Relaxed structures from a DFT study of Al(CH3CH(CH2)CH3)Cl adsorbed on Al/Ir-terminated IrAl(110)

They can include metastable forms and reference structures, such as a clean host or a free molecule. Learned potentials proposed many of the starting structures, and made any amorphous part.

A slab (Al33C4ClH9Ir32), relaxed in rev-vdW-DF2 with the first 32 atoms held:
79
Lattice="10.4141 0 0 -3.4714 9.8185 0 0 0 25" pbc="T T F"
Ir 0.868 1.227 6
Al 3.471 1.227 6
Ir 6.075 1.227 6
Al 8.678 1.227 6
Al 0 3.682 6
Ir 2.603 3.682 6
Al 5.207 3.682 6
Ir 7.81 3.682 6
Ir -0.868 6.136 6
Al 1.736 6.136 6
Ir 4.339 6.136 6
Al 6.943 6.136 6
Al -1.736 8.591 6
Ir 0.868 8.591 6
Al 3.471 8.591 6
Ir 6.075 8.591 6
Al 0 0 8.126
Ir 2.603 0 8.126
Al 5.207 0 8.126
Ir 7.81 0 8.126
Ir -0.868 2.455 8.126
Al 1.736 2.455 8.126
Ir 4.339 2.455 8.126
Al 6.943 2.455 8.126
Al -1.736 4.909 8.126
Ir 0.868 4.909 8.126
Al 3.471 4.909 8.126
Ir 6.075 4.909 8.126
Ir -2.603 7.364 8.126
Al 0 7.364 8.126
Ir 2.603 7.364 8.126
Al 5.207 7.364 8.126
Ir 0.861 1.236 10.198
Ir 6.087 1.223 10.212
Ir 2.599 3.686 10.194
Ir 7.82 3.671 10.211
Ir -0.863 6.134 10.198
Ir 4.335 6.14 10.194
Ir 0.871 8.589 10.2
Ir 6.064 8.594 10.197
Al 3.473 1.225 10.258
Al 8.67 1.23 10.313
Al 0.001 3.688 10.271
Al 5.212 3.68 10.277
Al 1.736 6.138 10.279
Al 6.946 6.135 10.256
Al -1.732 8.587 10.272
Al 3.467 8.589 10.272
Ir 2.627 0.004 12.27
Ir 4.312 2.441 12.261
Ir 0.865 4.902 12.28
Ir 6.081 4.941 12.261
Ir 7.812 7.337 12.269
Ir 2.614 7.374 12.281
Ir 7.817 0.006 12.354
Ir 9.542 2.443 12.351
Al -3.429 9.781 12.414
Al 5.229 0.008 12.544
Al 1.714 2.448 12.532
Al 3.478 4.909 12.494
Al 8.68 4.883 12.543
Al -0.001 7.364 12.514
Al 5.212 7.388 12.554
Al 6.873 2.506 12.688
Al 8.72 1.23 14.444
H 1.232 0.428 14.943
Cl 6.943 2.441 15.194
H 0.703 2.815 15.559
H 6.026 9.187 15.946
C 9.729 0.451 15.962
C 0.838 0.663 15.957
H 2.281 2.289 16.2
C 1.194 2.119 16.261
H -2.13 8.477 16.661
H 9.299 0.845 16.902
C -1.924 9.527 16.921
H -0.832 9.677 16.896
H 0.865 2.391 17.278
H -2.267 9.693 17.955

A slab (Al33C4ClH9Ir32), relaxed in rev-vdW-DF2 with the first 32 atoms held:
79
Lattice="10.4141 0 0 -3.4714 9.8185 0 0 0 25" pbc="T T F"
Ir 0.868 1.227 6
Al 3.471 1.227 6
Ir 6.075 1.227 6
Al 8.678 1.227 6
Al 0 3.682 6
Ir 2.603 3.682 6
Al 5.207 3.682 6
Ir 7.81 3.682 6
Ir -0.868 6.136 6
Al 1.736 6.136 6
Ir 4.339 6.136 6
Al 6.943 6.136 6
Al -1.736 8.591 6
Ir 0.868 8.591 6
Al 3.471 8.591 6
Ir 6.075 8.591 6
Al 0 0 8.126
Ir 2.603 0 8.126
Al 5.207 0 8.126
Ir 7.81 0 8.126
Ir -0.868 2.455 8.126
Al 1.736 2.455 8.126
Ir 4.339 2.455 8.126
Al 6.943 2.455 8.126
Al -1.736 4.909 8.126
Ir 0.868 4.909 8.126
Al 3.471 4.909 8.126
Ir 6.075 4.909 8.126
Ir -2.603 7.364 8.126
Al 0 7.364 8.126
Ir 2.603 7.364 8.126
Al 5.207 7.364 8.126
Ir 0.863 1.23 10.198
Ir 6.079 1.223 10.194
Ir 2.594 3.693 10.211
Ir 7.815 3.678 10.194
Ir -0.861 6.128 10.198
Ir 4.327 6.141 10.212
Ir 0.879 8.588 10.197
Ir 6.071 8.593 10.2
Al 3.468 1.229 10.256
Al 8.678 1.226 10.279
Al -0.001 3.676 10.271
Al 5.202 3.684 10.278
Al 1.743 6.133 10.314
Al 6.941 6.139 10.257
Al -1.739 8.595 10.272
Al 3.475 8.593 10.273
Ir 2.602 0.027 12.268
Ir 4.333 2.422 12.26
Ir -0.865 2.462 12.28
Ir 6.103 4.923 12.261
Ir 7.787 7.359 12.27
Ir 4.329 9.808 12.281
Ir 0.872 4.92 12.352
Al -0.042 7.401 12.414
Ir 2.597 7.357 12.355
Al 0.002 0 12.514
Al 1.734 2.481 12.543
Al 6.936 2.455 12.494
Al -1.714 4.915 12.533
Al 5.185 7.355 12.544
Al 1.731 9.793 12.554
Al 3.542 4.857 12.688
Al 1.697 6.132 14.445
H -1.204 7.01 14.928
Cl 3.473 4.919 15.194
H -0.767 4.604 15.543
C -0.83 6.758 15.947
C 0.7 6.912 15.97
H 0.974 7.985 15.979
H 8.079 5.186 16.162
C -1.243 5.315 16.239
H -1.269 8.777 16.651
H 1.106 6.483 16.905
H -2.612 7.624 16.866
C -1.516 7.734 16.905
H -0.94 5.029 17.26
H -1.192 7.552 17.943

A slab (Al33C4ClH9Ir32), relaxed in rev-vdW-DF2 with the first 32 atoms held:
79
Lattice="10.4141 0 0 -3.4714 9.8185 0 0 0 25" pbc="T T F"
Ir 0.868 1.227 6
Al 3.471 1.227 6
Ir 6.075 1.227 6
Al 8.678 1.227 6
Al 0 3.682 6
Ir 2.603 3.682 6
Al 5.207 3.682 6
Ir 7.81 3.682 6
Ir -0.868 6.136 6
Al 1.736 6.136 6
Ir 4.339 6.136 6
Al 6.943 6.136 6
Al -1.736 8.591 6
Ir 0.868 8.591 6
Al 3.471 8.591 6
Ir 6.075 8.591 6
Al 0 0 8.126
Ir 2.603 0 8.126
Al 5.207 0 8.126
Ir 7.81 0 8.126
Ir -0.868 2.455 8.126
Al 1.736 2.455 8.126
Ir 4.339 2.455 8.126
Al 6.943 2.455 8.126
Al -1.736 4.909 8.126
Ir 0.868 4.909 8.126
Al 3.471 4.909 8.126
Ir 6.075 4.909 8.126
Ir -2.603 7.364 8.126
Al 0 7.364 8.126
Ir 2.603 7.364 8.126
Al 5.207 7.364 8.126
Ir 0.86 1.236 10.199
Ir 6.087 1.222 10.212
Ir 2.599 3.686 10.194
Ir 7.821 3.67 10.212
Ir -0.863 6.133 10.198
Ir 4.335 6.14 10.194
Ir 0.871 8.588 10.199
Ir 6.064 8.594 10.197
Al 3.474 1.225 10.256
Al 8.671 1.23 10.314
Al 0.001 3.688 10.273
Al 5.212 3.679 10.278
Al 1.736 6.138 10.278
Al 6.946 6.134 10.255
Al -1.732 8.587 10.271
Al 3.468 8.589 10.273
Ir 2.628 0.006 12.267
Ir 4.31 2.44 12.261
Ir 0.866 4.903 12.28
Ir 6.081 4.942 12.26
Ir 7.811 7.335 12.267
Ir 2.613 7.373 12.281
Ir 7.817 0.007 12.355
Ir 9.542 2.442 12.355
Al -3.429 9.781 12.415
Al 5.23 0.007 12.544
Al 1.713 2.449 12.534
Al 3.479 4.908 12.495
Al 8.681 4.882 12.544
Al -0.002 7.364 12.512
Al 5.211 7.389 12.554
Al 6.871 2.507 12.685
Al 8.709 1.236 14.446
H 1.119 0.178 14.883
Cl 6.929 2.447 15.191
H 0.906 2.609 15.529
C 0.796 0.455 15.913
C 9.675 0.439 15.982
H 5.835 9.215 16.037
H 2.443 1.886 16.075
C 1.348 1.852 16.198
H -2.394 8.216 16.583
C -2.048 9.229 16.84
H -0.949 9.242 16.767
H 9.334 0.936 16.909
H 1.113 2.153 17.232
H -2.323 9.425 17.889

A slab (Al33C4ClH9Ir32), relaxed in rev-vdW-DF2 with the first 32 atoms held:
79
Lattice="10.4141 0 0 -3.4714 9.8185 0 0 0 25" pbc="T T F"
Ir 0.868 1.227 6
Al 3.471 1.227 6
Ir 6.075 1.227 6
Al 8.678 1.227 6
Al 0 3.682 6
Ir 2.603 3.682 6
Al 5.207 3.682 6
Ir 7.81 3.682 6
Ir -0.868 6.136 6
Al 1.736 6.136 6
Ir 4.339 6.136 6
Al 6.943 6.136 6
Al -1.736 8.591 6
Ir 0.868 8.591 6
Al 3.471 8.591 6
Ir 6.075 8.591 6
Al 0 0 8.126
Ir 2.603 0 8.126
Al 5.207 0 8.126
Ir 7.81 0 8.126
Ir -0.868 2.455 8.126
Al 1.736 2.455 8.126
Ir 4.339 2.455 8.126
Al 6.943 2.455 8.126
Al -1.736 4.909 8.126
Ir 0.868 4.909 8.126
Al 3.471 4.909 8.126
Ir 6.075 4.909 8.126
Ir -2.603 7.364 8.126
Al 0 7.364 8.126
Ir 2.603 7.364 8.126
Al 5.207 7.364 8.126
Ir 0.871 1.225 10.2
Ir 6.064 1.23 10.197
Ir 2.615 3.677 10.212
Ir 7.804 3.69 10.198
Ir -0.872 6.14 10.194
Ir 4.349 6.125 10.211
Ir 0.864 8.595 10.194
Ir 6.08 8.588 10.198
Al 3.467 1.225 10.272
Al 8.682 1.223 10.272
Al 0.002 3.679 10.258
Al 5.199 3.685 10.313
Al 1.741 6.134 10.277
Al 6.944 6.143 10.271
Al -1.735 8.592 10.279
Al 3.475 8.589 10.257
Ir 2.614 0.01 12.281
Ir -0.845 2.459 12.27
Ir 0.841 4.896 12.261
Ir 2.61 7.395 12.261
Ir 7.808 7.356 12.279
Ir 4.341 9.792 12.269
Al 6.985 2.417 12.413
Ir 4.345 2.461 12.354
Ir 6.071 4.899 12.35
Al 10.413 0 12.514
Al 1.758 2.463 12.544
Al 8.657 4.903 12.532
Al 5.208 7.338 12.543
Al 0.006 7.363 12.494
Al 5.212 0.025 12.554
Al 3.402 4.96 12.69
Al 5.249 3.68 14.442
H 8.194 2.942 14.956
Cl 3.477 4.894 15.197
H 7.589 5.312 15.561
H 6.072 1.82 15.927
C 6.269 2.908 15.957
C 7.784 3.167 15.966
H -1.241 4.837 16.223
C 8.092 4.633 16.27
H 8.34 1.182 16.682
C 8.514 2.237 16.939
H -0.814 2.418 16.92
H 5.822 3.277 16.898
H 7.743 4.896 17.283
H 8.159 2.398 17.97

A slab (Al33C4ClH9Ir32), relaxed in rev-vdW-DF2 with the first 32 atoms held:
79
Lattice="10.4141 0 0 -3.4714 9.8185 0 0 0 25" pbc="T T F"
Ir 0.868 1.227 6
Al 3.471 1.227 6
Ir 6.075 1.227 6
Al 8.678 1.227 6
Al 0 3.682 6
Ir 2.603 3.682 6
Al 5.207 3.682 6
Ir 7.81 3.682 6
Ir -0.868 6.136 6
Al 1.736 6.136 6
Ir 4.339 6.136 6
Al 6.943 6.136 6
Al -1.736 8.591 6
Ir 0.868 8.591 6
Al 3.471 8.591 6
Ir 6.075 8.591 6
Al 0 0 8.126
Ir 2.603 0 8.126
Al 5.207 0 8.126
Ir 7.81 0 8.126
Ir -0.868 2.455 8.126
Al 1.736 2.455 8.126
Ir 4.339 2.455 8.126
Al 6.943 2.455 8.126
Al -1.736 4.909 8.126
Ir 0.868 4.909 8.126
Al 3.471 4.909 8.126
Ir 6.075 4.909 8.126
Ir -2.603 7.364 8.126
Al 0 7.364 8.126
Ir 2.603 7.364 8.126
Al 5.207 7.364 8.126
Ir 0.862 1.236 10.197
Ir 6.088 1.222 10.211
Ir 2.599 3.684 10.194
Ir 7.819 3.672 10.212
Ir -0.865 6.134 10.2
Ir 4.334 6.139 10.194
Ir 0.872 8.588 10.198
Ir 6.065 8.595 10.198
Al 3.474 1.224 10.257
Al 8.673 1.234 10.313
Al 0 3.686 10.272
Al 5.211 3.678 10.277
Al 1.734 6.135 10.279
Al 6.946 6.136 10.258
Al -1.731 8.589 10.272
Al 3.466 8.588 10.27
Ir 2.629 0.007 12.269
Ir 4.312 2.438 12.261
Ir 0.861 4.895 12.281
Ir 6.078 4.939 12.261
Ir 7.814 7.34 12.271
Ir 2.61 7.369 12.279
Ir 7.819 0.007 12.35
Ir 9.542 2.447 12.355
Al -3.422 9.791 12.413
Al 5.232 0.007 12.543
Al 3.474 4.903 12.494
Al 8.678 4.885 12.544
Al 0 7.365 12.514
Al 5.206 7.386 12.532
Al 1.714 2.441 12.554
Al 6.871 2.503 12.689
Al 8.692 1.186 14.443
H 6.918 8.486 14.954
Cl 6.956 2.453 15.196
H 4.485 8.236 15.565
H 0.301 1.047 15.934
C 9.761 0.487 15.959
C 6.568 8.792 15.966
H 5.481 6.912 16.225
C 5.298 7.998 16.273
H -1.787 8.953 16.674
H 9.256 0.778 16.9
H -2.516 7.344 16.916
C -2.718 8.427 16.935
H 4.932 8.234 17.286
H -2.987 8.705 17.967
